Relaxed surfaces of ZnSnO3 (R3c)

Miller indices refer to the conventional cell with roughly a = 5.4 Å, c = 14.2 Å. A slab's termination, or an adsorbate's site, needn't be the most stable one. Unless it was free, the lattice is the bulk crystal's, which may come from another functional.

A (11-20) slab (24 O, 8 Sn and 8 Zn atoms), relaxed in r2SCAN:
40
Lattice="5.5769 0 0 0.5975 7.6495 0 0 0 24.2539" pbc="T T F"
O 1.247 1.009 7.075
O 3.822 5.868 7.392
O 5.192 3.601 7.497
Zn 2.939 7.441 7.948
Zn 3.239 3.933 8.099
Sn 5.439 1.72 8.221
Sn 5.533 5.48 8.33
O 3.483 2.064 8.878
O 5.688 7.399 8.944
O 1.749 4.849 9.056
O 4.516 4.758 9.943
O 0.712 2.067 10.019
O 2.823 7.374 10.019
Sn 2.628 1.632 10.709
Zn 0.03 0.028 10.841
Sn 2.842 5.503 10.8
Zn 0.321 3.753 10.938
O 2.46 3.549 11.467
O 0.98 5.876 11.645
O 4.199 0.989 11.848
O 1.411 0.989 12.406
O 3.769 5.876 12.609
O 5.248 3.549 12.787
Zn 3.109 3.753 13.316
Zn 2.819 0.028 13.413
Sn 5.417 1.632 13.545
Sn 5.631 5.503 13.454
O 3.5 2.067 14.235
O 5.612 7.374 14.235
O 1.727 4.758 14.311
O 4.538 4.849 15.198
O 2.899 7.399 15.31
O 0.695 2.064 15.376
Sn 2.744 5.48 15.924
Sn 2.65 1.72 16.033
Zn 0.45 3.933 16.155
Zn 5.728 7.441 16.306
O 2.404 3.601 16.757
O 1.034 5.868 16.862
O 4.035 1.009 17.179

A (01-12) slab (18 O, 6 Sn and 6 Zn atoms), relaxed in r2SCAN with the first 10 atoms held:
30
Lattice="5.2697 0 0 0 5.5769 0 0 0 24.2523" pbc="T T F"
O 0.752 2.485 10.965
O 1.883 5.274 10.965
Zn 0 0.293 11.224
Zn 2.635 3.081 11.224
O 3.67 1.684 12.196
O 4.235 4.472 12.196
Sn 2.635 0.065 12.891
Sn 0 2.853 12.891
O 0.848 0.973 13.288
O 1.787 3.762 13.288
O 4.549 1.963 7.2
O 3.356 4.752 7.2
Zn 5.057 0.075 7.472
Zn 2.847 2.863 7.472
O 1.689 1.473 8.335
O 0.946 4.262 8.335
Sn 0.016 2.558 9.011
Sn 2.618 5.347 9.011
O 4.398 0.687 9.548
O 3.507 3.475 9.548
O 3.434 0.014 14.799
O 4.47 2.803 14.799
Zn 0.077 0.528 15.03
Zn 2.558 3.317 15.03
O 1.574 1.974 16.165
O 1.06 4.762 16.165
Sn 2.768 0.348 16.682
Sn 5.136 3.136 16.682
O 4.381 1.367 17.274
O 3.524 4.156 17.274

A (01-15) slab (60 O, 20 Sn and 20 Zn atoms), relaxed in r2SCAN with the first 38 atoms held:
100
Lattice="9.3082 0 0 -2.9834 10.1084 0 0 0 26.2265" pbc="T T F"
O 1.706 1.388 10.98
O 0.214 6.442 10.98
Zn 7.037 2.077 11.214
Zn 5.546 7.131 11.214
Sn 3.738 1.103 11.427
Sn 2.247 6.157 11.427
O 5.72 0.609 11.493
O 4.228 5.663 11.493
O -0.477 3.39 11.919
O -1.969 8.445 11.919
O 3.857 3.001 12.175
O 2.365 8.055 12.175
Zn 0.891 0.263 12.408
Zn -0.6 5.317 12.408
Sn 5.409 4.344 12.622
Sn 3.917 9.398 12.622
O 8.296 0.78 12.688
O 6.805 5.834 12.688
O 3.111 0.134 13.113
O 1.619 5.188 13.113
O 6.539 2.814 13.37
O 5.047 7.869 13.37
Zn 2.562 3.503 13.603
Zn 1.07 8.558 13.603
Sn -0.737 2.53 13.817
Sn -2.229 7.584 13.817
O 1.245 2.036 13.883
O -0.247 7.09 13.883
O 4.356 4.817 14.308
O 2.864 9.871 14.308
O -0.618 4.428 14.564
O -2.11 9.482 14.564
Zn 5.725 1.69 14.798
Zn 4.233 6.744 14.798
Sn 2.426 0.716 15.011
Sn 0.934 5.77 15.011
O 3.821 2.207 15.077
O 2.33 7.261 15.077
O 3.615 0.803 7.055
O 1.974 5.856 7.059
O 7.441 5.674 7.252
O 6.553 2.847 7.746
Zn 7.01 7.499 7.741
Zn 0.188 5.862 7.804
O 4.962 7.927 7.826
Zn 8.438 2.558 7.916
Sn 5.116 1.499 8.008
Sn 3.519 6.504 7.99
Zn 2.072 0.686 8.14
O 0.979 2.268 8.227
O -0.318 7.663 8.315
O 4.691 4.971 8.535
O 3.207 10.002 8.547
O -2.227 9.397 8.709
Sn 6.72 4.784 8.906
O -0.6 4.226 9.083
Sn 5.14 9.664 9.066
O 4.116 2.045 9.623
O 2.69 7.125 9.671
O 8.257 1.48 9.785
O 6.811 6.666 9.832
Zn 3.924 3.939 10.046
Zn 2.271 8.955 9.986
Sn 0.659 2.938 10.178
Sn -0.85 7.939 10.198
O 2.058 4.374 10.37
O 0.467 9.486 10.351
O 6.14 3.805 10.694
O 4.673 8.822 10.797
O 7.895 1.494 15.482
Zn 5.586 9.792 15.465
O 6.379 6.687 15.557
Zn 7.226 4.983 15.709
O 2.029 4.268 15.812
O 0.548 9.43 15.928
Sn 4.092 3.955 16.222
Sn 2.567 8.961 16.303
O 6.173 3.464 16.41
O 4.549 8.549 16.393
O -0.27 6.263 16.592
O 1.326 1.301 16.667
O 4.186 5.821 16.899
O 5.7 0.813 17.215
Zn -0.142 8.192 17.339
Sn 7.367 2.042 17.35
Zn 1.528 3.269 17.453
Sn 5.665 7.074 17.639
O -2.081 8.463 17.703
O -0.493 3.408 17.758
O 3.444 2.989 17.861
O 1.73 8.036 17.864
Zn 3.965 1.174 18.081
Sn 0.896 0.245 18.306
Sn -0.441 5.329 18.357
O 6.978 5.682 18.481
O 8.338 0.759 18.551
Zn 2.829 6.53 18.558
O 1.422 5.144 18.843
O 2.688 0.142 19.022
O 4.461 7.297 19.143

A (10-17) slab (36 O, 12 Sn and 12 Zn atoms), relaxed in r2SCAN with the first 24 atoms held:
60
Lattice="5.2697 0 0 -2.6349 11.6292 0 0 0 25.679" pbc="T T F"
O -1.787 9.826 10.808
Sn 2.635 1.679 10.852
Zn 2.635 11.626 10.898
O -1.035 4.909 11.202
O 0.752 11.467 11.529
O 1.787 6.101 11.726
Zn 2.635 7.901 11.816
Sn 0 9.583 11.769
O 1.035 1.183 12.119
O -0.752 7.742 12.446
O 3.483 2.376 12.643
Zn 2.635 4.176 12.733
Sn 0 5.858 12.686
O 1.6 9.088 13.036
O 0.752 4.017 13.363
Zn 2.635 0.451 13.65
Sn 0 2.132 13.604
O -0.848 10.28 13.56
O 3.67 5.362 13.953
O 4.518 0.292 14.28
O 0.848 6.555 14.477
Sn 2.635 10.037 14.521
Zn 0 8.355 14.567
O 1.6 1.637 14.871
O 3.397 1.15 7.23
O 0.755 2.807 7.641
Zn 2.65 2.887 7.688
O -0.687 9.222 8.058
Zn 0.052 11.03 8.093
Sn -0.099 1.13 8.17
O 2.004 10.737 8.311
O 3.594 4.325 8.445
O 0.969 5.775 8.912
Zn 0.064 7.421 9.053
Sn 2.856 9.104 9.054
O 1.559 0.544 9.349
Zn 0.08 4.01 9.262
O 3.435 7.244 9.575
O 4.416 1.735 9.924
Sn 2.651 5.332 9.918
O 1.121 8.67 10.24
O 1.785 3.488 10.473
O -1.826 8.166 15.234
O 4.357 2.873 15.416
Zn 0.054 4.534 15.468
Sn 2.655 6.264 15.456
O 1.004 9.507 15.807
O 1.898 4.51 16.085
Sn 2.563 2.585 16.352
O -1.767 10.768 16.415
Zn 0.085 1.033 16.701
O -0.964 5.78 16.698
O 3.477 0.833 16.947
O 1.91 7.168 17.276
Sn 0 7.312 17.334
Sn 0.075 10.668 17.263
Zn 2.561 9.132 17.624
O 1.171 2.217 17.656
O -0.899 8.793 18.117
O 1.369 10.156 18.604

A (11-26) slab (36 O, 12 Sn and 12 Zn atoms), relaxed in r2SCAN with the first 20 atoms held:
60
Lattice="7.6728 0 0 -3.6193 8.3792 0 0 0 23.7917" pbc="T T F"
Zn 0.43 6.814 10.637
Zn 4.266 6.814 10.637
O 1.29 2.332 10.656
O 0.125 4.847 10.72
O -1.296 7.786 10.844
O 3.961 3.429 11.219
Sn -1.763 4.21 11.174
Sn 2.074 4.21 11.174
O 5.126 0.379 11.343
O 2.54 6.186 11.407
Zn 0.43 1.843 12.385
Zn 4.266 1.843 12.385
O -2.329 5.739 12.404
O -3.494 8.255 12.468
O 6.376 2.815 12.592
Sn -1.545 7.618 12.922
Sn 2.291 7.618 12.922
O 0.342 6.837 12.967
O 1.507 3.787 13.091
O 2.54 1.214 13.155
O 3.721 6.406 7.106
O 5.429 3.887 7.194
Zn 7.57 0.029 7.253
O 5.729 0.73 7.33
O 0.167 5.085 7.337
Zn 3.923 0.077 7.372
O -1.452 7.688 7.52
O 0.84 1.708 7.702
Sn -1.896 5.754 7.684
Zn -0.465 3.109 7.819
Sn 1.983 5.721 7.897
Zn 4.238 3.342 8.751
O 3.65 1.396 8.886
O 1.243 7.243 8.928
O 2.562 4.296 9.069
Sn 1.739 0.904 9.417
O 3.936 8.309 9.437
Sn 5.684 0.782 9.459
O 6.092 2.75 9.569
O 5.221 5.434 9.582
Zn 4.353 5.15 13.923
O 5.285 0.733 14.092
Zn 0.695 5.181 14.096
O 4.134 3.285 14.201
O 2.748 6.193 14.275
O 0.314 1.907 14.722
Sn 2.288 2.595 14.811
Sn 6.057 2.571 14.756
O -2.211 7.169 14.796
O -1.019 4.588 14.898
Zn 0.583 0.367 15.946
O 1.81 4.321 15.901
O 2.491 1.091 16.13
Sn -1.348 6.043 16.213
Zn 4.461 0.489 16.252
Sn 2.675 6.069 16.332
O 5.438 2.099 16.533
O 0.468 6.812 16.487
O 3.018 7.95 16.673
O 4.582 5.474 16.892

A (11-23) slab (60 O, 20 Sn and 20 Zn atoms), relaxed in r2SCAN with the first 34 atoms held:
100
Lattice="9.1274 0 0 -3.0425 10.7309 0 0 0 25.7563" pbc="T T F"
O 1.577 3.661 10.817
O 0.056 9.026 10.817
Zn 3.042 0.558 11.378
Zn 1.521 5.924 11.378
Sn 7.606 5.298 11.731
Sn 6.085 10.664 11.731
O 0.056 1.902 12.457
Zn 4.564 3.888 12.525
O -1.466 7.268 12.457
Zn 3.042 9.253 12.525
O 5.922 1.994 12.619
O 4.4 7.359 12.619
O 3.15 2.041 12.703
O 1.629 7.407 12.703
Sn 1.521 3.262 12.878
O 0.108 4.816 12.866
O 2.879 4.863 12.95
Sn 0 8.628 12.878
O -1.414 10.181 12.866
O 1.358 10.228 12.95
O 6.141 4.954 13.112
O 4.619 10.32 13.112
Zn 7.606 1.852 13.673
Zn 6.085 7.218 13.673
Sn 4.564 1.227 14.026
Sn 3.042 6.592 14.026
O 4.619 3.196 14.752
Zn 0 5.182 14.821
O 3.098 8.562 14.752
Zn -1.521 10.547 14.821
O 1.358 3.288 14.915
O -0.163 8.653 14.915
O 7.714 3.335 14.999
O 6.193 8.701 14.999
O 7.249 5.952 7.605
O 6.269 9.909 7.596
Sn 6.402 7.899 7.846
O 4.262 4.842 8.046
O 0.292 10.435 7.972
O 2.888 10.501 8.038
Zn 4.594 1.24 8.112
O 1.508 5.006 8.081
Zn 3.062 6.408 8.072
O -0.011 1.786 8.246
O 1.584 7.679 8.213
Sn 1.572 0.588 8.348
O 2.895 2.224 8.298
Zn 7.679 0.441 8.37
Sn 0.033 6.323 8.393
O 4.572 7.638 8.432
O 6.011 2.474 8.536
O -0.952 8.141 8.598
Zn 6.042 4.585 8.847
Sn 3.004 3.959 9.382
Sn 1.604 9.398 9.351
Zn -0.022 2.579 10.112
O 4.623 0.593 10.232
O 3.085 5.963 10.198
O 1.389 0.626 10.348
O 6.195 6.169 10.337
O 7.72 0.849 10.408
O -0.159 6.089 10.368
O 7.439 3.662 10.502
Zn -1.534 7.98 10.51
Sn 6.052 2.027 10.584
O 4.597 3.511 10.609
Sn 4.515 7.378 10.585
O 3.064 8.812 10.609
O 5.907 8.922 10.666
Sn 6.081 4.563 15.131
Sn 4.552 9.92 15.149
O 6.212 0.741 15.157
O 4.658 6.116 15.164
O -1.659 6.152 15.206
O -0.126 0.722 15.335
O 3.154 0.683 15.333
O 1.544 6.302 15.353
Zn 1.512 8.548 15.923
Sn 0.209 2.481 16.349
Sn -1.472 7.796 16.377
Zn 3.575 3.244 16.634
Zn 6.299 1.295 17.078
O 0.147 4.444 17.219
O 5.851 4.657 17.153
Sn 3.114 0.48 17.318
Sn 1.538 5.91 17.338
Zn 4.629 6.288 17.253
O -1.405 9.787 17.273
O 4.248 10.059 17.28
O 1.846 2.021 17.448
O 1.468 9.777 17.442
O 0.105 7.277 17.524
O 4.557 1.828 17.639
O 3.171 4.849 17.554
O 7.844 2.219 17.712
O 2.95 7.414 17.673
O 6.096 7.577 17.678
Zn 7.473 4.105 17.806
Zn 5.946 9.5 17.844
Sn 2.916 9.151 18.731

A (0001) slab (72 O, 24 Sn and 24 Zn atoms), relaxed in r2SCAN with the first 56 atoms held:
120
Lattice="10.5394 0 0 -5.2697 9.1274 0 0 0 28.9428" pbc="T T F"
O -0.752 1.414 11.814
O 4.518 1.414 11.814
O 1.787 3.206 11.814
O 7.056 3.206 11.814
O -1.035 4.508 11.814
O 4.235 4.508 11.814
O -3.387 5.977 11.814
O 1.883 5.977 11.814
O -0.848 7.769 11.814
O 4.421 7.769 11.814
O -3.67 9.072 11.814
O 1.6 9.072 11.814
Zn 2.635 1.521 12.455
Zn 7.905 1.521 12.455
Zn 0 6.085 12.455
Zn 5.27 6.085 12.455
Sn 0 0 13.173
Sn 5.27 0 13.173
Sn -2.635 4.564 13.173
Sn 2.635 4.564 13.173
O 3.483 0.163 14.151
O 8.753 0.163 14.151
O 1.035 1.466 14.151
O 6.304 1.466 14.151
O 3.387 2.935 14.151
O 8.656 2.935 14.151
O 0.848 4.727 14.151
O 6.118 4.727 14.151
O -1.6 6.029 14.151
O 3.67 6.029 14.151
O 0.752 7.499 14.151
O 6.022 7.499 14.151
Zn 0 3.042 14.792
Zn 5.27 3.042 14.792
Zn -2.635 7.606 14.792
Zn 2.635 7.606 14.792
Sn 2.635 1.521 15.51
Sn 7.905 1.521 15.51
Sn 0 6.085 15.51
Sn 5.27 6.085 15.51
O -0.848 1.685 16.488
O 4.421 1.685 16.488
O 1.6 2.987 16.488
O 6.87 2.987 16.488
O -0.752 4.456 16.488
O 4.518 4.456 16.488
O -3.483 6.248 16.488
O 1.787 6.248 16.488
O -1.035 7.551 16.488
O 4.235 7.551 16.488
O -3.387 9.02 16.488
O 1.883 9.02 16.488
Zn 0 0 17.129
Zn 5.27 0 17.129
Zn -2.635 4.564 17.129
Zn 2.635 4.564 17.129
O 3.69 1.911 7.001
O 7.039 2.24 7.001
O 5.08 4.976 7.001
Zn 5.27 3.042 7.138
Sn 2.787 1.587 8.653
Sn 7.771 1.62 8.653
Sn 5.251 5.92 8.653
Sn 0 6.085 8.747
O 0.933 1.619 9.412
O -4.334 7.51 9.413
O 3.401 9.126 9.413
O -1.596 3.005 9.48
O 0.833 4.467 9.49
O -1.818 6.173 9.49
O 3.465 6.242 9.48
O 0.985 7.615 9.49
O -1.869 9.007 9.48
O 6.042 1.606 9.608
O 3.64 3.092 9.608
O 6.127 4.429 9.608
Zn 0 0 10.082
Zn -2.593 4.522 10.257
Zn 2.65 4.621 10.257
Zn -0.057 9.112 10.257
Sn 0.022 3.001 10.758
Sn 5.27 3.043 10.844
Sn -2.682 7.608 10.758
Sn 2.66 7.646 10.758
Sn 0.017 3.011 17.851
Sn 5.289 3.074 17.852
Sn -2.635 7.607 17.882
Sn 2.599 7.607 17.851
O 0.842 1.338 18.82
O 6.092 1.473 18.8
O -1.771 3.117 18.799
O 3.506 3.201 18.793
O 1.019 4.492 18.793
O 6.326 4.625 18.819
O 3.381 5.999 18.793
O 0.738 7.73 18.82
O 3.584 9.103 18.799
O -1.845 6.079 18.988
O -4.353 7.687 18.987
O -1.705 9.055 18.985
Zn 2.693 1.621 19.771
Zn 0.057 5.986 19.771
Zn 5.156 6.087 19.772
Sn 5.319 0.111 20.069
Sn -2.563 4.467 20.069
Sn 5.149 9.115 20.069
Zn 7.904 1.522 20.168
Sn 2.635 4.564 20.184
O 4.246 1.383 21.149
O 1.872 2.928 21.077
O 4.434 4.721 21.077
O -0.925 4.759 21.149
O 1.6 6.044 21.076
O 4.584 7.55 21.149
O 6.954 0.027 21.178
O 9.673 1.446 21.177
O 7.085 3.093 21.178
Zn 5.191 3.016 21.317
Zn 0.016 3.124 21.316
Zn 2.697 7.553 21.317
